Relaxed structures: Fm-3m Cu(111) on Fm-3m BaF2(111)

3 cells of Cu(111) on 1 of BaF2(111), with [11-2] along [10-1]; the film is strained by −0.4% and −0.4% in the plane and +0.3% along its normal. The learned potential PET-MAD placed the film on the substrate, for up to three pairs of terminations. DFT then relaxed up to 6 Å on each side of the interface, with the rest of the substrate held and the rest of the film rigid, and the same atoms of each slab alone.

The interface (Ba6Cu18F12), relaxed in r2SCAN+rVV10:
36
Lattice="4.3524 0 0 -2.1762 3.7693 0 0 0 46.08" pbc="T T F"
F 2.177 3.768 7.073
Ba 2.173 1.251 7.898
F -0.001 2.509 8.806
F 2.177 1.258 10.542
Ba -0.005 2.512 11.452
F 0 0 12.353
F 0 2.513 14.13
Ba 0 0 15.019
F 2.176 1.256 15.907
F 0 0 17.684
Ba 2.176 1.256 18.572
F 0 2.513 19.461
F 2.176 1.256 21.238
Ba 0 2.511 22.13
F -2.176 3.768 23.032
F 0.001 2.51 24.782
Ba 2.177 3.765 25.682
F 2.177 1.253 26.489
Cu 2.17 1.249 28.707
Cu -0.006 2.506 28.88
Cu 2.171 3.761 28.94
Cu 1.467 0.015 30.883
Cu 3.604 1.264 30.883
Cu 1.453 2.49 30.884
Cu 0.72 1.255 32.927
Cu -1.45 2.515 32.927
Cu 0.729 3.764 32.927
Cu 0.005 0.006 34.976
Cu 2.181 1.263 34.976
Cu 0.004 2.519 34.976
Cu -0.724 1.256 37.014
Cu 1.452 2.512 37.014
Cu -0.724 3.769 37.014
Cu 2.903 0 39.048
Cu 0.727 1.256 39.048
Cu -1.449 2.513 39.048

The strained slab of Fm-3m Cu(111) alone (Cu18), relaxed in r2SCAN+rVV10:
18
Lattice="4.3524 0 0 -2.1762 3.7693 0 0 0 24" pbc="T T F"
Cu 2.174 1.253 6.908
Cu -0.003 2.508 6.909
Cu 2.173 3.765 6.909
Cu 3.624 1.249 8.944
Cu 1.448 2.506 8.944
Cu -0.728 3.763 8.942
Cu 0.722 1.249 10.982
Cu 2.899 2.506 10.98
Cu 0.722 3.761 10.982
Cu 2.175 1.249 13.02
Cu -0.001 2.506 13.02
Cu 2.175 3.762 13.02
Cu 3.622 1.242 15.057
Cu 1.446 2.499 15.057
Cu -0.73 3.755 15.057
Cu 0.721 1.243 17.092
Cu 2.897 2.499 17.092
Cu 0.721 3.756 17.092
